Relaxed structures from a DFT study of the aqueous equilibrium [Co(C6H4O2)(H2O)4] ⇌ [Co(C6H4O2)(OH)(H2O)]⁻ + 2 H2O + H⁺; ligand, in any protonation state: catecholate

They can include metastable forms and fragments. Learned potentials proposed many of the starting structures.

A dissolved species (6 C, 1 Co, 10 H and 5 O atoms, quartet), relaxed in B3LYP-D4 in a continuum of water:
22
pbc="F F F"
Co -0.292 -0.635 1.377
O -1.035 -0.887 -0.452
C -0.398 -0.077 -1.308
C -0.697 -0.019 -2.678
C 0 0.851 -3.532
C 1.007 1.675 -3.021
C 1.322 1.631 -1.653
C 0.638 0.767 -0.785
O 0.904 0.689 0.529
H -1.487 -0.668 -3.069
H -0.25 0.88 -4.597
H 1.553 2.355 -3.681
H 2.109 2.271 -1.241
O -1.958 -0.052 2.507
O 0.774 -0.227 3.278
O 0.025 -2.645 1.888
H -0.02 -2.907 2.822
H 1.507 0.391 3.121
H -2.623 0.49 2.052
H 1.184 -0.995 3.707
H -0.505 -3.297 1.401
H -1.759 0.409 3.338

A dissolved species (6 C, 1 Co, 14 H and 7 O atoms, quartet), relaxed in B3LYP-D4 in a continuum of water:
28
pbc="F F F"
Co -0.728 0.205 -1.548
O -1.119 0.756 1.596
C 0.044 0.203 1.985
C 0.394 0.162 3.347
C 1.595 -0.404 3.8
C 2.483 -0.95 2.87
C 2.16 -0.923 1.507
C 0.959 -0.359 1.023
O 0.711 -0.358 -0.285
H -0.314 0.594 4.062
H 1.826 -0.415 4.869
H 3.426 -1.398 3.196
H 2.849 -1.349 0.77
O 0.729 1.118 -2.869
O -0.713 -1.721 -2.538
O -2.296 -0.512 -0.26
O -0.991 2.098 -0.556
O -2.134 0.733 -3.088
H -0.528 -1.702 -3.491
H -2.278 -1.475 -0.151
H -0.987 1.7 0.392
H 1.631 1.013 -2.525
H -3.002 0.308 -2.999
H 0.759 0.752 -3.768
H -1.898 -0.109 0.598
H -0.211 2.671 -0.621
H -0.047 -2.319 -2.161
H -2.32 1.683 -3.153

A dissolved species (6 C, 1 Co, 12 H and 6 O atoms, quartet), relaxed in B3LYP-D4 in a continuum of water:
25
pbc="F F F"
Co -0.486 -1.976 -0.553
O -1.592 1.164 0.611
C -0.311 1.568 0.289
C 0.293 2.654 0.921
C 1.594 3.043 0.576
C 2.284 2.328 -0.407
C 1.677 1.238 -1.039
C 0.366 0.829 -0.719
O -0.219 -0.2 -1.33
H -0.268 3.196 1.689
H 2.057 3.896 1.078
H 3.302 2.617 -0.684
H 2.211 0.673 -1.808
O 1.177 -1.529 0.994
O -2.03 -2.421 -2.026
O -1.779 -1.518 1.067
O 0.225 -3.747 -0.717
H -1.969 1.756 1.281
H 1.429 -0.59 0.97
H 0.849 -1.671 1.896
H -2.734 -1.757 -2.102
H -2.49 -3.262 -1.871
H -2.691 -1.822 0.93
H -1.822 -0.53 1.037
H 0.928 -3.941 -0.082

A dissolved species (6 C, 1 Co, 10 H and 5 O atoms, quartet), relaxed in B3LYP-D4 in a continuum of water:
22
pbc="F F F"
Co 0.985 0.773 0.852
O 0.454 -1.101 0.524
C -0.535 -1.146 -0.384
C -1.106 -2.344 -0.834
C -2.141 -2.335 -1.785
C -2.61 -1.121 -2.294
C -2.048 0.089 -1.856
C -1.013 0.1 -0.909
O -0.442 1.226 -0.458
H -0.732 -3.289 -0.427
H -2.575 -3.281 -2.122
H -3.415 -1.108 -3.034
H -2.408 1.045 -2.25
O 2.294 0.04 2.479
O 2.817 1.346 -0.007
O 0.568 2.309 2.226
H 2.286 -0.931 2.501
H 0.045 3.049 1.879
H 3.493 1.712 0.586
H 2.006 0.307 3.367
H 2.767 1.951 -0.764
H 1.31 2.709 2.709

A dissolved species (6 C, 1 Co, 10 H and 5 O atoms, quartet), relaxed in B3LYP-D4 in a continuum of water:
22
pbc="F F F"
Co 0.066 -0.003 -1.527
O -0.99 -0.795 -0.058
C -0.531 -0.351 1.124
C -1.071 -0.756 2.353
C -0.556 -0.262 3.563
C 0.51 0.642 3.55
C 1.064 1.058 2.328
C 0.563 0.576 1.109
O 1.057 0.941 -0.082
H -1.906 -1.464 2.35
H -0.991 -0.59 4.511
H 0.917 1.03 4.489
H 1.899 1.766 2.308
O 1.588 -1.082 -2.491
O -0.321 1.613 -2.803
O -1.289 -1.075 -2.914
H 2.493 -0.756 -2.357
H 1.505 -1.261 -3.442
H -1.083 1.546 -3.402
H -0.387 2.486 -2.383
H -0.883 -1.395 -3.736
H -1.654 -1.869 -2.491

A dissolved species (6 C, 1 Co, 10 H and 5 O atoms, quartet), relaxed in B3LYP-D4 in a continuum of water:
22
pbc="F F F"
Co -0.661 -0.549 1.273
O -0.449 1.27 0.493
C 0.297 1.192 -0.618
C 0.629 2.311 -1.398
C 1.413 2.175 -2.556
C 1.875 0.914 -2.945
C 1.553 -0.218 -2.176
C 0.772 -0.101 -1.018
O 0.439 -1.153 -0.252
H 0.264 3.294 -1.086
H 1.66 3.06 -3.15
H 2.485 0.802 -3.845
H 1.908 -1.21 -2.471
O -0.633 -2.658 1.951
O -0.02 -0.206 3.239
O -2.748 -0.734 1.359
H -3.248 -0.252 0.68
H -0.095 0.704 3.568
H -1.418 -2.971 2.429
H -0.545 -3.259 1.194
H -3.123 -1.63 1.38
H -0.357 -0.779 3.948

A dissolved species (6 C, 1 Co, 12 H and 6 O atoms, quartet), relaxed in B3LYP-D4 in a continuum of water:
25
pbc="F F F"
Co 0.198 1.333 -0.299
O 0.662 -0.411 -1.194
C 0.361 -1.421 -0.372
C 0.367 -2.766 -0.775
C 0.054 -3.797 0.127
C -0.271 -3.489 1.451
C -0.283 -2.15 1.876
C 0.026 -1.104 0.992
O 0.036 0.183 1.356
H 0.623 -2.997 -1.814
H 0.065 -4.837 -0.212
H -0.517 -4.285 2.16
H -0.535 -1.899 2.912
O 2.233 2.09 -0.028
O 0.292 2.431 -2.17
O -0.33 3.132 0.806
O -1.993 1.042 -0.713
H 0.289 3.399 -2.099
H 2.556 1.939 0.874
H -1.272 3.186 1.035
H -2.444 0.738 0.091
H -2.455 1.857 -0.963
H -0.127 3.974 0.368
H 2.872 1.634 -0.6
H -0.407 2.22 -2.809

A dissolved species (6 C, 1 Co, 14 H and 7 O atoms, quartet), relaxed in B3LYP-D4 in a continuum of water:
28
pbc="F F F"
Co -0.965 0.209 1.459
O 0.396 -0.888 0.438
C 0.909 -0.506 -0.727
C 2.09 0.25 -0.862
C 2.557 0.64 -2.126
C 1.857 0.279 -3.281
C 0.685 -0.487 -3.174
C 0.228 -0.871 -1.919
O -0.928 -1.606 -1.785
H 2.641 0.521 0.044
H 3.474 1.23 -2.203
H 2.218 0.584 -4.266
H 0.124 -0.786 -4.063
O -2.169 1.278 2.575
O 0.403 -0.148 3.208
O -1.976 -1.723 1.909
O -2.28 0.534 -0.315
O 0.015 2.102 0.771
H -1.35 -2.425 2.147
H -2.328 0.867 3.436
H -2.109 1.404 -0.707
H 0.759 1.913 0.173
H -0.051 -0.466 4.005
H 0.402 2.609 1.502
H -0.958 -1.89 -0.849
H -2.582 -1.661 2.664
H -2.084 -0.106 -1.024
H 1.02 -0.858 2.97

A dissolved species (6 C, 1 Co, 12 H and 6 O atoms, quartet), relaxed in B3LYP-D4 in a continuum of water:
25
pbc="F F F"
Co -0.855 0.725 1.706
O -1.103 -0.726 0.396
C -0.154 -1.073 -0.477
C 0.767 -2.114 -0.259
C 1.758 -2.408 -1.208
C 1.845 -1.668 -2.389
C 0.932 -0.63 -2.632
C -0.051 -0.342 -1.69
O -0.941 0.681 -1.904
H 0.695 -2.685 0.67
H 2.464 -3.22 -1.014
H 2.618 -1.893 -3.128
H 0.979 -0.04 -3.55
O -0.649 0.865 3.601
O -3.017 0.968 1.821
O 1.44 0.501 1.536
O -0.48 2.46 0.512
H -1.632 0.597 -1.221
H 0.274 0.876 3.89
H -3.325 1.783 2.249
H -3.45 0.958 0.952
H 1.827 1.301 1.147
H 1.65 -0.207 0.902
H -0.376 2.2 -0.423
H -1.217 3.093 0.513

A dissolved species (6 C, 1 Co, 12 H and 6 O atoms, quartet), relaxed in B3LYP-D4 in a continuum of water:
25
pbc="F F F"
Co -1.376 0.518 0.993
O 0.44 -0.843 1.134
C 1.119 -0.806 -0.07
C 2.416 -1.277 -0.23
C 3.022 -1.219 -1.495
C 2.309 -0.691 -2.575
C 1.003 -0.215 -2.404
C 0.371 -0.254 -1.145
O -0.86 0.192 -0.929
H 2.946 -1.688 0.634
H 4.043 -1.587 -1.625
H 2.772 -0.643 -3.564
H 0.448 0.204 -3.248
O 0.039 2.224 1.115
O -3.003 1.892 0.454
O -2.932 -1.078 0.683
O -1.8 0.471 2.894
H 0.172 2.523 2.028
H -2.709 2.627 -0.107
H -3.001 -1.663 1.454
H -1.004 0.52 3.442
H -2.677 -1.659 -0.052
H 0.929 2.013 0.789
H -3.699 1.45 -0.057
H 1.034 -1.009 1.883

A dissolved species (6 C, 1 Co, 12 H and 6 O atoms, quartet), relaxed in B3LYP-D4 in a continuum of water:
25
pbc="F F F"
Co -1.044 0.319 -0.953
O 0.72 -0.663 -0.93
C 1.281 -0.53 0.277
C 2.406 -1.264 0.685
C 2.97 -1.083 1.96
C 2.409 -0.157 2.844
C 1.283 0.589 2.456
C 0.703 0.424 1.187
O -0.361 1.12 0.773
H 2.839 -1.986 -0.015
H 3.846 -1.668 2.254
H 2.84 -0.01 3.838
H 0.837 1.317 3.141
O -1.742 -0.683 -2.753
O -2.1 -1.307 0.129
O -0.458 1.915 -2.339
O -2.889 1.467 -0.844
H -1.302 -1.533 -2.916
H -1.604 -0.168 -3.563
H -2.103 -1.132 1.084
H -1.632 -2.153 0.036
H -0.413 2.784 -1.909
H 0.435 1.767 -2.691
H -3.473 1.215 -0.112
H -3.446 1.42 -1.638

A dissolved species (6 C, 1 Co, 14 H and 7 O atoms, quartet), relaxed in B3LYP-D4 in a continuum of water:
28
pbc="F F F"
Co 0.008 0.017 -1.675
O -1.69 -0.801 0.909
C -0.786 -0.35 1.795
C -1.033 -0.46 3.177
C -0.125 -0.008 4.144
C 1.075 0.577 3.732
C 1.346 0.701 2.364
C 0.45 0.255 1.369
O 0.782 0.415 0.083
H -1.978 -0.921 3.483
H -0.36 -0.115 5.207
H 1.801 0.938 4.466
H 2.281 1.159 2.028
O -1.93 0.768 -1.081
O -0.783 -0.232 -3.662
O 0.727 1.926 -2.477
O -0.697 -1.952 -1.123
O 1.886 -0.824 -2.411
H -2.66 0.478 -1.648
H -1.978 0.196 -0.232
H -0.127 -0.26 -4.377
H -1.328 -1.026 -3.782
H 1.295 2.37 -1.826
H 0.013 2.559 -2.652
H -1.096 -1.633 -0.231
H 0.035 -2.544 -0.894
H 2.504 -1.007 -1.685
H 2.367 -0.225 -3.004

A dissolved species (6 C, 1 Co, 10 H and 5 O atoms, quartet), relaxed in B3LYP-D4 in a continuum of water:
22
pbc="F F F"
Co 0.064 0.736 1.811
O -1.266 0.226 0.47
C -0.875 -0.085 -0.765
C -1.761 -0.555 -1.751
C -1.307 -0.873 -3.038
C 0.043 -0.726 -3.372
C 0.947 -0.257 -2.406
C 0.489 0.054 -1.131
O 1.303 0.522 -0.123
H -2.816 -0.669 -1.488
H -2.018 -1.238 -3.784
H 0.399 -0.973 -4.374
H 2.008 -0.131 -2.639
O 0.834 2.424 2.273
O 1.089 -0.99 2.398
O -1.349 0.725 3.435
H -1.833 -0.108 3.55
H 1.6 2.661 1.73
H 1.932 -1.155 1.945
H 1.266 -1.109 3.345
H -0.979 0.926 4.31
H 2.231 0.594 -0.395

A dissolved species (6 C, 1 Co, 10 H and 5 O atoms, quartet), relaxed in B3LYP-D4 in a continuum of water:
22
pbc="F F F"
Co -0.315 -0.583 1.383
O -1.128 -0.767 -0.425
C -0.447 -0.01 -1.296
C -0.769 0.067 -2.66
C -0.023 0.877 -3.532
C 1.055 1.621 -3.046
C 1.393 1.557 -1.683
C 0.66 0.754 -0.797
O 0.945 0.663 0.512
H -1.615 -0.52 -3.032
H -0.292 0.921 -4.592
H 1.64 2.253 -3.72
H 2.235 2.136 -1.291
O -2.002 -0.11 2.529
O 0.743 -0.134 3.278
O 0.179 -2.576 1.812
H 0.229 -2.858 2.74
H 1.677 0.076 3.116
H -2.726 0.339 2.062
H 0.758 -0.841 3.942
H -0.338 -3.257 1.352
H -1.858 0.394 3.347
